Relaxed structures from a DFT study of these cases:
- Mo(CO)6 adsorbed on a full inhibitor layer of hexafluoroacetylacetone (enol) (bound by Hhfac + OH* → C5HO2F6* + H2O; 2.7 per nm²) on amorphous Al2O3 with 7.2 OH per nm²
- the reaction [C5HF6O2]* + Mo(CO)6 → [C5HF6O2]Mo(CO)5* + CO at a full inhibitor layer of hexafluoroacetylacetone (enol) (bound by Hhfac + OH* → C5HO2F6* + H2O; 2.7 per nm²) on amorphous Al2O3 with 7.2 OH per nm²
- the reaction Mo(CO)6 → Mo(CO)5* + CO at a full inhibitor layer of hexafluoroacetylacetone (enol) (bound by Hhfac + OH* → C5HO2F6* + H2O; 2.7 per nm²) on amorphous Al2O3 with 7.2 OH per nm²
- Mo(CO)6 adsorbed on a full inhibitor layer of hexafluoroacetylacetone (enol) (bound by Hhfac + OH* → C5HO2F6* + H2O; 2.7 per nm²), less one molecule per cell, on amorphous Al2O3 with 7.2 OH per nm²
- the reaction [C5HF6O2]* + Mo(CO)6 → [C5HF6O2]Mo(CO)5* + CO at a full inhibitor layer of hexafluoroacetylacetone (enol) (bound by Hhfac + OH* → C5HO2F6* + H2O; 2.7 per nm²), less one molecule per cell, on amorphous Al2O3 with 7.2 OH per nm²
- the reaction Mo(CO)6 → Mo(CO)5* + CO at a full inhibitor layer of hexafluoroacetylacetone (enol) (bound by Hhfac + OH* → C5HO2F6* + H2O; 2.7 per nm²), less one molecule per cell, on amorphous Al2O3 with 7.2 OH per nm²

They can include metastable forms and reference structures, such as a clean host or a free molecule. Learned potentials proposed many of the starting structures, and made any amorphous part.

A slab (Al36C16F12H14MoO69), relaxed in r2SCAN+rVV10 with the first 52 atoms held:
148
Lattice="10.3634 0 0 -0.0736 10.699 0 0 0 35" pbc="T T F"
H 0.559 4.656 6
H 9.607 0.713 6.199
H 5.632 10.403 6.731
O 0.467 5.129 6.829
O 9.748 10.666 6.761
H 9.216 6.821 7.071
O 5.081 10.394 7.52
H 5.85 3.325 7.611
H 1.074 0.032 7.696
O 8.667 6.339 7.703
O 9.895 2.857 7.856
O 7.309 9.059 7.923
O 7.394 1.112 8.008
O 5.21 2.731 8.013
O 2.407 3.369 8.13
Al 9.449 4.684 8.081
Al 1.776 5.05 8.104
O 2.843 6.349 8.106
Al 8.641 10.293 8.097
O 1.708 0.529 8.281
Al 1.059 2.227 8.485
Al 5.694 1.061 8.626
O 7.882 4.029 8.639
O 9.609 8.793 8.656
Al 8.473 2.212 8.85
Al 5.698 9.097 8.78
Al 8.071 7.672 8.858
O 3.776 9.044 9.201
Al 3.864 3.176 9.336
O 0.419 4.942 9.326
O 9.387 0.712 9.424
Al 3.141 7.388 9.432
O 4.031 1.361 9.509
O 6.329 7.542 9.528
Al 2.936 10.63 9.5
O 5.972 10.427 9.972
Al 6.879 4.149 10.114
O 0.801 2.328 10.245
O 5.134 4.168 10.174
Al 10.305 8.272 10.16
O 1.593 7.613 10.329
O 9.011 7.104 10.36
O 7.605 2.534 10.503
O 2.728 4.054 10.619
Al 0.226 0.58 10.739
O 4.096 6.629 10.674
Al 0.954 4.024 10.781
O 1.936 10.629 10.955
O 7.274 5.504 11.122
Al 5.875 6.843 11.183
O 9.971 9.604 11.252
Al 4.009 4.947 11.604
Al 5.899 10.119 11.64
Al 8.888 5.939 11.72
O 10.069 4.563 11.96
Al 8.015 1.811 12.091
Al 1.981 7.26 12.066
O 9.735 1.31 12.207
O 6.368 8.448 12.2
O 4.392 10.542 12.48
O 6.894 0.545 12.577
O 2.475 5.644 12.572
O 5.23 5.97 12.617
O 0.279 7.431 12.676
Al 2.558 10.394 12.697
O 4.495 3.591 12.796
Al 10.099 9.14 12.899
O 2.752 8.512 13.028
O 7.617 3.096 13.206
O 2.286 1.456 13.273
O 8.621 5.925 13.534
O 0.898 10.231 13.53
Al 0.384 1.214 13.718
Al 3.494 2.554 13.781
Al 6.01 3.343 13.798
Al 9.692 4.373 13.831
Al 7.07 8.524 13.884
O 8.816 8.628 13.946
Al 5.304 0.222 14.043
Al 2.258 5.418 14.307
Al 5.153 6.156 14.319
O 0.195 2.889 14.354
O 5.039 1.906 14.5
Al 9.961 7.066 14.477
O 0.56 5.529 14.568
H 1.624 3.349 14.815
O 2.577 3.727 14.788
O 6.5 7.155 14.805
O 3.694 10.041 14.837
O 6.561 10.002 14.797
O 9.404 0.827 14.945
O 6.033 4.719 14.917
O 3.502 6.588 14.873
Al 2.817 8.354 14.877
Al 7.644 5.646 15.183
O 1.016 8.065 15.198
O 8.658 4.163 15.385
H 3.344 10.577 15.595
Al 9.228 2.507 15.696
Al 7.993 10.656 15.708
O 8.874 6.8 15.943
H 0.834 8.402 16.106
H 8.548 7.649 16.33
O 7.722 1.627 16.403
O 2.501 0.985 16.465
O 3.012 8.459 16.713
O 8.286 9.372 16.812
H 7.02 1.958 16.966
O 0.057 2.524 17.068
F 4.958 0.493 17.269
F 5.547 8.213 17.268
H 9.097 9.423 17.343
C 2.909 1.738 17.356
O 6.866 5.544 17.545
F 5.127 2.613 17.692
C 0.937 3.185 17.696
F 1.238 5.544 17.715
O 0.48 9.199 17.658
C 4.35 1.516 17.891
C 2.243 2.828 17.948
C 3.32 8.697 17.909
F 9.603 4.802 18.095
C 0.532 4.549 18.282
C 4.728 8.262 18.31
H 2.807 3.457 18.623
C 6.898 5.442 18.689
C 1.133 9.449 18.676
F 4.634 7.005 18.822
C 2.506 9.208 18.896
F 4.359 1.263 19.202
F 5.278 9.037 19.25
F 0.78 4.588 19.605
F 9.427 10.016 19.712
F 0.754 0.758 19.833
O 8.483 2.375 19.782
C 0.383 10.14 19.837
H 2.925 9.394 19.874
C 8 3.351 20.126
C 8.796 6.234 20.64
O 9.688 6.941 20.58
O 4.169 3.794 20.702
C 5.234 4.206 20.704
Mo 7.077 5.095 20.691
F 0.742 9.654 21.035
C 6.101 6.785 21.347
O 5.545 7.684 21.773
C 7.416 4.566 22.653
O 7.629 4.241 23.725

A slab (Al36C16F12H14MoO69), relaxed in r2SCAN+rVV10 with the first 52 atoms held:
148
Lattice="10.3634 0 0 -0.0736 10.699 0 0 0 35" pbc="T T F"
H 0.559 4.656 6
H 9.607 0.713 6.199
H 5.632 10.403 6.731
O 0.467 5.129 6.829
O 9.748 10.666 6.761
H 9.216 6.821 7.071
O 5.081 10.394 7.52
H 5.85 3.325 7.611
H 1.074 0.032 7.696
O 8.667 6.339 7.703
O 9.895 2.857 7.856
O 7.309 9.059 7.923
O 7.394 1.112 8.008
O 5.21 2.731 8.013
O 2.407 3.369 8.13
Al 9.449 4.684 8.081
Al 1.776 5.05 8.104
O 2.843 6.349 8.106
Al 8.641 10.293 8.097
O 1.708 0.529 8.281
Al 1.059 2.227 8.485
Al 5.694 1.061 8.626
O 7.882 4.029 8.639
O 9.609 8.793 8.656
Al 8.473 2.212 8.85
Al 5.698 9.097 8.78
Al 8.071 7.672 8.858
O 3.776 9.044 9.201
Al 3.864 3.176 9.336
O 0.419 4.942 9.326
O 9.387 0.712 9.424
Al 3.141 7.388 9.432
O 4.031 1.361 9.509
O 6.329 7.542 9.528
Al 2.936 10.63 9.5
O 5.972 10.427 9.972
Al 6.879 4.149 10.114
O 0.801 2.328 10.245
O 5.134 4.168 10.174
Al 10.305 8.272 10.16
O 1.593 7.613 10.329
O 9.011 7.104 10.36
O 7.605 2.534 10.503
O 2.728 4.054 10.619
Al 0.226 0.58 10.739
O 4.096 6.629 10.674
Al 0.954 4.024 10.781
O 1.936 10.629 10.955
O 7.274 5.504 11.122
Al 5.875 6.843 11.183
O 9.971 9.604 11.252
Al 4.009 4.947 11.604
Al 5.897 10.12 11.642
Al 8.889 5.935 11.709
O 10.073 4.565 11.961
Al 8.009 1.808 12.092
Al 1.982 7.267 12.069
O 9.734 1.318 12.195
O 6.365 8.445 12.193
O 4.391 10.542 12.486
O 6.906 0.53 12.577
O 2.471 5.647 12.57
O 5.232 5.97 12.619
O 0.285 7.443 12.688
Al 2.555 10.4 12.703
O 4.484 3.602 12.813
Al 10.092 9.147 12.901
O 2.755 8.517 13.035
O 7.593 3.087 13.207
O 2.274 1.466 13.26
O 8.628 5.933 13.517
O 0.893 10.235 13.533
Al 0.375 1.22 13.707
Al 3.48 2.556 13.788
Al 5.996 3.335 13.817
Al 9.715 4.381 13.83
Al 7.063 8.526 13.875
O 8.811 8.627 13.951
Al 5.284 0.218 14.058
Al 2.258 5.418 14.304
Al 5.143 6.155 14.322
O 0.186 2.887 14.355
O 5.022 1.904 14.5
Al 9.966 7.079 14.488
O 0.561 5.54 14.57
H 1.623 3.351 14.846
O 2.571 3.73 14.802
O 6.493 7.157 14.796
O 6.54 9.987 14.799
O 3.654 10.076 14.836
O 9.357 0.829 14.888
O 6.035 4.726 14.932
O 3.496 6.587 14.87
Al 2.819 8.362 14.881
Al 7.65 5.65 15.107
O 1.024 8.067 15.221
O 8.652 4.17 15.36
H 3.322 10.601 15.607
Al 9.168 2.494 15.653
Al 7.981 10.648 15.691
O 8.848 6.778 15.941
H 0.852 8.354 16.152
O 7.656 1.617 16.345
H 8.529 7.62 16.345
O 2.452 1.069 16.473
O 3.116 8.472 16.696
O 8.321 9.382 16.798
H 7.104 1.879 17.084
O 10.306 2.438 17.056
F 4.869 0.609 17.406
C 2.799 1.811 17.396
H 9.107 9.396 17.36
F 4.983 2.77 17.568
F 5.643 8.566 17.587
F 4.996 6.503 17.701
O 0.496 8.851 17.734
C 0.743 3.125 17.758
F 0.737 5.498 17.769
C 4.255 1.684 17.916
C 3.336 8.175 17.904
C 2.058 2.833 18.034
F 9.234 4.494 18.234
C 4.781 7.752 18.185
C 0.195 4.425 18.37
H 2.573 3.462 18.747
C 1.089 8.591 18.785
O 7.815 6.844 18.982
C 2.444 8.221 18.952
F 4.3 1.588 19.252
O 7.429 2.323 19.329
F 5.062 7.728 19.498
F 0.482 4.513 19.68
C 7.472 6.109 19.784
H 2.798 7.993 19.945
F 9.454 9.264 19.893
C 7.236 3.211 20.026
O 3.855 4.908 20.123
C 0.258 8.655 20.088
C 4.929 4.865 20.517
F 0.01 7.406 20.535
F 0.913 9.306 21.063
Mo 6.837 4.803 21.244
C 8.748 4.763 22.024
C 6.383 6.429 22.423
O 9.794 4.746 22.477
C 6.216 3.513 22.717
O 6.115 7.337 23.059
O 5.874 2.797 23.537

A slab (Al36C10F12H14O63), relaxed in r2SCAN+rVV10 with the first 52 atoms held:
135
Lattice="10.3634 0 0 -0.0736 10.699 0 0 0 30" pbc="T T F"
H 0.559 4.656 6
H 9.607 0.713 6.199
H 5.632 10.403 6.731
O 0.467 5.129 6.829
O 9.748 10.666 6.761
H 9.216 6.821 7.071
O 5.081 10.394 7.52
H 5.85 3.325 7.611
H 1.074 0.032 7.696
O 8.667 6.339 7.703
O 9.895 2.857 7.856
O 7.309 9.059 7.923
O 7.394 1.112 8.008
O 5.21 2.731 8.013
O 2.407 3.369 8.13
Al 9.449 4.684 8.081
Al 1.776 5.05 8.104
O 2.843 6.349 8.106
Al 8.641 10.293 8.097
O 1.708 0.529 8.281
Al 1.059 2.227 8.485
Al 5.694 1.061 8.626
O 7.882 4.029 8.639
O 9.609 8.793 8.656
Al 8.473 2.212 8.85
Al 5.698 9.097 8.78
Al 8.071 7.672 8.858
O 3.776 9.044 9.201
Al 3.864 3.176 9.336
O 0.419 4.942 9.326
O 9.387 0.712 9.424
Al 3.141 7.388 9.432
O 4.031 1.361 9.509
O 6.329 7.542 9.528
Al 2.936 10.63 9.5
O 5.972 10.427 9.972
Al 6.879 4.149 10.114
O 0.801 2.328 10.245
O 5.134 4.168 10.174
Al 10.305 8.272 10.16
O 1.593 7.613 10.329
O 9.011 7.104 10.36
O 7.605 2.534 10.503
O 2.728 4.054 10.619
Al 0.226 0.58 10.739
O 4.096 6.629 10.674
Al 0.954 4.024 10.781
O 1.936 10.629 10.955
O 7.274 5.504 11.122
Al 5.875 6.843 11.183
O 9.971 9.604 11.252
Al 4.009 4.947 11.604
Al 5.898 10.119 11.64
Al 8.888 5.936 11.711
O 10.072 4.567 11.962
Al 8.009 1.81 12.094
Al 1.981 7.266 12.066
O 9.732 1.315 12.2
O 6.368 8.446 12.193
O 4.392 10.548 12.474
O 6.9 0.534 12.584
O 2.464 5.642 12.561
O 5.234 5.968 12.618
O 0.287 7.447 12.694
Al 2.558 10.403 12.708
O 4.481 3.603 12.814
Al 10.094 9.151 12.901
O 2.76 8.516 13.023
O 7.594 3.09 13.207
O 2.271 1.473 13.255
O 8.629 5.938 13.519
O 0.893 10.238 13.537
Al 0.376 1.224 13.715
Al 3.478 2.556 13.79
Al 5.995 3.342 13.812
Al 9.715 4.388 13.834
Al 7.064 8.527 13.874
Al 5.29 0.226 14.043
O 8.813 8.635 13.954
Al 2.256 5.414 14.295
Al 5.143 6.154 14.321
O 0.18 2.892 14.36
O 5.025 1.908 14.501
Al 9.975 7.088 14.498
O 0.563 5.546 14.573
O 2.573 3.732 14.806
O 3.493 6.581 14.848
O 6.491 7.159 14.795
O 6.532 9.985 14.802
O 3.633 10.093 14.804
O 9.362 0.834 14.906
H 1.63 3.352 14.863
O 6.038 4.728 14.931
Al 2.831 8.357 14.864
Al 7.65 5.659 15.11
O 1.041 8.071 15.229
O 8.651 4.181 15.368
H 3.282 10.621 15.563
Al 9.166 2.505 15.66
Al 7.974 10.654 15.687
O 8.847 6.793 15.945
H 0.873 8.443 16.131
O 7.637 1.627 16.33
H 8.534 7.641 16.341
O 2.396 1.097 16.418
O 3.221 8.451 16.656
O 8.348 9.398 16.8
H 6.947 1.944 16.916
O 10.278 2.464 17.078
H 9.164 9.477 17.316
F 4.757 0.466 17.365
C 2.75 1.773 17.39
F 4.892 6.427 17.561
O 0.649 9.199 17.621
F 4.983 2.599 17.675
C 0.72 3.11 17.812
F 0.612 5.472 17.808
F 5.756 8.402 17.774
C 4.184 1.535 17.936
C 3.402 8.231 17.885
C 2.035 2.789 18.066
C 4.77 7.612 18.203
C 0.175 4.389 18.477
F 9.205 4.408 18.476
C 1.258 9.089 18.692
H 2.558 3.359 18.821
C 2.541 8.537 18.917
F 4.189 1.347 19.259
F 4.951 7.381 19.507
F 0.594 4.507 19.747
F 9.581 9.576 19.81
H 2.874 8.389 19.932
C 0.541 9.697 19.918
F 0.905 0.315 19.977
F 0.919 9.144 21.077

A slab (Al36C16F12H14MoO69), relaxed in r2SCAN+rVV10 with the first 52 atoms held:
148
Lattice="10.3634 0 0 -0.0736 10.699 0 0 0 35" pbc="T T F"
H 0.559 4.656 6
H 9.607 0.713 6.199
H 5.632 10.403 6.731
O 0.467 5.129 6.829
O 9.748 10.666 6.761
H 9.216 6.821 7.071
O 5.081 10.394 7.52
H 5.85 3.325 7.611
H 1.074 0.032 7.696
O 8.667 6.339 7.703
O 9.895 2.857 7.856
O 7.309 9.059 7.923
O 7.394 1.112 8.008
O 5.21 2.731 8.013
O 2.407 3.369 8.13
Al 9.449 4.684 8.081
Al 1.776 5.05 8.104
O 2.843 6.349 8.106
Al 8.641 10.293 8.097
O 1.708 0.529 8.281
Al 1.059 2.227 8.485
Al 5.694 1.061 8.626
O 7.882 4.029 8.639
O 9.609 8.793 8.656
Al 8.473 2.212 8.85
Al 5.698 9.097 8.78
Al 8.071 7.672 8.858
O 3.776 9.044 9.201
Al 3.864 3.176 9.336
O 0.419 4.942 9.326
O 9.387 0.712 9.424
Al 3.141 7.388 9.432
O 4.031 1.361 9.509
O 6.329 7.542 9.528
Al 2.936 10.63 9.5
O 5.972 10.427 9.972
Al 6.879 4.149 10.114
O 0.801 2.328 10.245
O 5.134 4.168 10.174
Al 10.305 8.272 10.16
O 1.593 7.613 10.329
O 9.011 7.104 10.36
O 7.605 2.534 10.503
O 2.728 4.054 10.619
Al 0.226 0.58 10.739
O 4.096 6.629 10.674
Al 0.954 4.024 10.781
O 1.936 10.629 10.955
O 7.274 5.504 11.122
Al 5.875 6.843 11.183
O 9.971 9.604 11.252
Al 4.009 4.947 11.604
Al 8.883 5.929 11.709
Al 5.905 10.13 11.651
O 10.058 4.56 11.951
Al 8.034 1.811 12.088
Al 2.005 7.288 12.068
O 9.751 1.308 12.204
O 6.376 8.445 12.197
O 2.471 5.658 12.547
O 4.399 10.528 12.529
O 6.945 0.527 12.559
O 5.245 5.965 12.607
O 0.288 7.458 12.661
Al 2.547 10.404 12.694
O 4.477 3.593 12.822
Al 10.091 9.164 12.904
O 2.761 8.538 13.058
O 7.642 3.1 13.21
O 2.297 1.455 13.281
O 8.622 5.939 13.531
O 0.894 10.239 13.544
Al 0.387 1.226 13.725
Al 3.502 2.537 13.845
Al 6.018 3.335 13.784
Al 9.67 4.362 13.824
Al 7.08 8.514 13.867
O 8.833 8.62 13.989
Al 5.274 0.195 14.101
O 0.147 2.881 14.344
Al 2.27 5.419 14.28
Al 5.181 6.147 14.307
Al 9.987 7.045 14.387
O 5.079 1.894 14.486
O 0.569 5.521 14.523
O 2.605 3.76 14.804
O 3.529 6.593 14.797
O 6.532 7.153 14.818
O 6.565 9.982 14.791
O 9.378 0.798 14.934
O 6.048 4.712 14.898
Al 2.867 8.322 14.929
H 1.698 3.372 14.964
O 3.736 10.009 14.958
Al 7.622 5.634 15.247
O 1.04 8.045 15.178
O 8.661 4.178 15.419
Al 9.202 2.496 15.678
Al 7.963 10.671 15.71
H 3.502 10.468 15.79
O 8.991 6.791 15.929
H 0.769 8.55 15.955
O 2.639 1.518 16.308
O 7.678 1.615 16.384
H 8.536 8.588 16.504
H 9.499 6.307 16.595
O 3.116 8.358 16.779
H 6.942 1.959 16.895
O 8.281 9.432 16.913
O 0.004 2.418 17.014
F 2.016 5.758 16.988
O 0.689 10.082 17.105
F 4.961 3.148 17.227
F 4.177 5.719 17.266
F 5.044 1 17.382
C 2.875 2.037 17.401
O 6.92 5.896 17.351
C 4.367 2.085 17.824
C 3.034 6.181 17.793
C 3.042 7.709 17.886
C 0.634 2.839 18.039
C 7.136 6.871 17.965
C 0.313 10.522 18.075
C 1.969 2.678 18.294
F 9.39 4.51 18.445
O 2.969 10.53 18.634
F 2.871 5.574 18.967
Mo 7.828 8.438 18.992
F 4.571 2.202 19.129
C 10.096 3.53 19.061
C 9.61 7.501 19.06
H 2.355 3.048 19.23
O 0.245 6.951 19.205
C 2.97 8.223 19.15
C 2.881 9.617 19.436
C 6.171 9.569 19.445
F 9.2 2.656 19.544
H 2.893 7.535 19.977
O 5.432 10.259 19.978
F 0.39 4.07 20.081
C 8.67 9.938 20.174
C 7.425 7.466 20.648
C 2.56 9.953 20.913
O 9.027 10.695 20.945
F 2.722 0.558 21.15
F 1.295 9.56 21.184
O 7.179 6.879 21.606
F 3.367 9.304 21.766

A slab (Al36C15F12H14MoO68), relaxed in r2SCAN+rVV10 with the first 52 atoms held:
146
Lattice="10.3634 0 0 -0.0736 10.699 0 0 0 35" pbc="T T F"
H 0.559 4.656 6
H 9.607 0.713 6.199
H 5.632 10.403 6.731
O 0.467 5.129 6.829
O 9.748 10.666 6.761
H 9.216 6.821 7.071
O 5.081 10.394 7.52
H 5.85 3.325 7.611
H 1.074 0.032 7.696
O 8.667 6.339 7.703
O 9.895 2.857 7.856
O 7.309 9.059 7.923
O 7.394 1.112 8.008
O 5.21 2.731 8.013
O 2.407 3.369 8.13
Al 9.449 4.684 8.081
Al 1.776 5.05 8.104
O 2.843 6.349 8.106
Al 8.641 10.293 8.097
O 1.708 0.529 8.281
Al 1.059 2.227 8.485
Al 5.694 1.061 8.626
O 7.882 4.029 8.639
O 9.609 8.793 8.656
Al 8.473 2.212 8.85
Al 5.698 9.097 8.78
Al 8.071 7.672 8.858
O 3.776 9.044 9.201
Al 3.864 3.176 9.336
O 0.419 4.942 9.326
O 9.387 0.712 9.424
Al 3.141 7.388 9.432
O 4.031 1.361 9.509
O 6.329 7.542 9.528
Al 2.936 10.63 9.5
O 5.972 10.427 9.972
Al 6.879 4.149 10.114
O 0.801 2.328 10.245
O 5.134 4.168 10.174
Al 10.305 8.272 10.16
O 1.593 7.613 10.329
O 9.011 7.104 10.36
O 7.605 2.534 10.503
O 2.728 4.054 10.619
Al 0.226 0.58 10.739
O 4.096 6.629 10.674
Al 0.954 4.024 10.781
O 1.936 10.629 10.955
O 7.274 5.504 11.122
Al 5.875 6.843 11.183
O 9.971 9.604 11.252
Al 4.009 4.947 11.604
Al 8.885 5.923 11.695
Al 5.926 10.133 11.659
O 10.075 4.568 11.965
Al 8.058 1.792 12.072
Al 1.992 7.298 12.082
O 9.789 1.34 12.195
O 6.353 8.423 12.179
O 7.11 0.415 12.496
O 2.45 5.658 12.546
O 5.235 5.955 12.608
O 4.418 10.533 12.553
O 0.293 7.487 12.719
Al 2.538 10.395 12.704
O 4.471 3.587 12.811
Al 10.054 9.185 12.911
O 2.757 8.537 13.081
O 7.598 3.05 13.201
O 2.281 1.455 13.259
O 8.642 5.949 13.508
O 0.88 10.234 13.553
Al 0.39 1.228 13.724
Al 3.473 2.549 13.809
Al 5.994 3.299 13.788
Al 9.736 4.383 13.834
Al 7.047 8.528 13.839
O 8.801 8.631 14.005
Al 5.131 0.157 14.194
Al 2.263 5.427 14.28
Al 5.153 6.141 14.31
O 0.172 2.887 14.367
O 5.022 1.88 14.489
Al 9.975 7.089 14.455
O 0.568 5.552 14.577
O 2.587 3.758 14.789
O 3.507 6.592 14.796
O 6.52 7.143 14.774
O 6.479 9.972 14.769
O 9.33 0.82 14.873
H 1.67 3.367 14.931
O 6.051 4.704 14.88
Al 2.833 8.33 14.962
O 3.569 10.078 14.959
Al 7.634 5.627 15.06
O 1.029 8.053 15.285
O 8.654 4.183 15.361
Al 9.142 2.49 15.633
Al 7.909 10.695 15.634
H 3.207 10.633 15.697
O 8.862 6.758 15.952
H 0.902 8.117 16.247
O 2.439 1.413 16.278
O 7.569 1.644 16.26
H 9.328 6.268 16.645
H 8.303 8.607 16.565
O 3.211 8.345 16.767
H 6.886 1.965 16.854
O 8.219 9.52 16.877
O 10.18 2.369 17.065
F 4.931 6.065 17.064
F 4.829 3.054 17.217
F 2.807 5.602 17.247
F 4.838 0.891 17.338
C 2.707 2 17.334
C 4.19 1.992 17.779
C 3.828 6.285 17.818
C 0.524 2.958 17.942
C 3.483 7.774 17.885
F 10.06 5.151 18.13
O 0.657 7.724 18.121
C 1.867 2.794 18.153
O 2.453 10.415 18.525
C 10.116 8.273 18.59
C 10.118 3.961 18.807
H 2.309 3.287 19.006
F 8.858 3.575 19.004
F 4.052 5.724 19.003
O 7.1 6.292 18.976
C 7.529 7.358 18.995
F 4.363 2.082 19.088
C 3.431 8.337 19.127
Mo 8.429 9.175 19.158
C 2.871 9.632 19.365
C 9.513 0.206 19.594
C 6.643 10.068 19.665
O 10.092 1.111 19.989
F 0.324 4.21 19.978
H 3.709 7.736 19.978
O 5.665 10.53 20.039
C 2.648 10.003 20.854
F 2.748 0.621 21.037
C 8.71 8.73 21.053
F 1.426 9.555 21.219
F 3.541 9.439 21.679
O 8.885 8.461 22.158

A slab (Al36C10F12H14O63), relaxed in r2SCAN+rVV10 with the first 52 atoms held:
135
Lattice="10.3634 0 0 -0.0736 10.699 0 0 0 30" pbc="T T F"
H 0.559 4.656 6
H 9.607 0.713 6.199
H 5.632 10.403 6.731
O 0.467 5.129 6.829
O 9.748 10.666 6.761
H 9.216 6.821 7.071
O 5.081 10.394 7.52
H 5.85 3.325 7.611
H 1.074 0.032 7.696
O 8.667 6.339 7.703
O 9.895 2.857 7.856
O 7.309 9.059 7.923
O 7.394 1.112 8.008
O 5.21 2.731 8.013
O 2.407 3.369 8.13
Al 9.449 4.684 8.081
Al 1.776 5.05 8.104
O 2.843 6.349 8.106
Al 8.641 10.293 8.097
O 1.708 0.529 8.281
Al 1.059 2.227 8.485
Al 5.694 1.061 8.626
O 7.882 4.029 8.639
O 9.609 8.793 8.656
Al 8.473 2.212 8.85
Al 5.698 9.097 8.78
Al 8.071 7.672 8.858
O 3.776 9.044 9.201
Al 3.864 3.176 9.336
O 0.419 4.942 9.326
O 9.387 0.712 9.424
Al 3.141 7.388 9.432
O 4.031 1.361 9.509
O 6.329 7.542 9.528
Al 2.936 10.63 9.5
O 5.972 10.427 9.972
Al 6.879 4.149 10.114
O 0.801 2.328 10.245
O 5.134 4.168 10.174
Al 10.305 8.272 10.16
O 1.593 7.613 10.329
O 9.011 7.104 10.36
O 7.605 2.534 10.503
O 2.728 4.054 10.619
Al 0.226 0.58 10.739
O 4.096 6.629 10.674
Al 0.954 4.024 10.781
O 1.936 10.629 10.955
O 7.274 5.504 11.122
Al 5.875 6.843 11.183
O 9.971 9.604 11.252
Al 4.009 4.947 11.604
Al 5.897 10.119 11.64
Al 8.889 5.937 11.711
O 10.074 4.569 11.963
Al 8.009 1.809 12.094
Al 1.982 7.266 12.068
O 9.732 1.317 12.196
O 6.366 8.445 12.193
O 4.391 10.545 12.478
O 6.901 0.532 12.582
O 2.467 5.643 12.564
O 5.235 5.967 12.618
O 0.287 7.446 12.693
Al 2.556 10.402 12.706
O 4.477 3.605 12.819
Al 10.094 9.15 12.901
O 2.759 8.517 13.028
O 7.592 3.089 13.208
O 2.273 1.471 13.258
O 8.63 5.938 13.52
O 0.893 10.239 13.535
Al 0.374 1.224 13.71
Al 3.477 2.556 13.798
Al 5.994 3.341 13.814
Al 9.719 4.392 13.835
Al 7.063 8.525 13.873
Al 5.288 0.224 14.046
O 8.812 8.632 13.952
Al 2.259 5.415 14.299
Al 5.144 6.154 14.32
O 0.178 2.892 14.354
O 5.026 1.906 14.501
Al 9.972 7.088 14.497
O 0.565 5.549 14.576
O 2.573 3.733 14.814
O 6.492 7.158 14.797
O 6.532 9.982 14.8
O 3.643 10.086 14.819
O 9.354 0.833 14.891
H 1.63 3.353 14.872
O 6.038 4.727 14.933
O 3.497 6.582 14.852
Al 2.827 8.357 14.872
Al 7.651 5.658 15.111
O 1.033 8.076 15.226
O 8.654 4.182 15.369
Al 9.16 2.502 15.646
H 3.296 10.626 15.572
Al 7.971 10.655 15.682
O 8.847 6.792 15.946
H 0.862 8.466 16.117
O 7.632 1.629 16.32
H 8.538 7.64 16.345
O 2.432 1.118 16.417
O 3.178 8.432 16.669
O 8.365 9.407 16.797
H 6.946 1.948 16.91
O 10.292 2.419 17.046
H 9.197 9.514 17.28
F 4.809 0.536 17.362
C 2.758 1.769 17.417
F 4.962 2.68 17.622
O 0.653 9.339 17.578
F 5.763 8.548 17.687
F 4.859 6.586 17.819
C 4.212 1.595 17.931
C 0.681 3.024 17.862
C 3.414 8.446 17.908
F 0.481 5.372 17.991
C 1.996 2.713 18.143
C 4.782 7.856 18.272
F 9.102 4.205 18.55
C 0.073 4.238 18.587
C 1.297 9.434 18.628
H 2.482 3.249 18.946
C 2.6 8.952 18.897
F 4.267 1.434 19.256
F 10.012 0.195 19.377
F 5.009 7.833 19.589
C 0.581 10.129 19.809
F 0.454 4.295 19.871
H 2.974 8.998 19.908
F 1.495 0.208 20.513
F 0.076 9.21 20.649
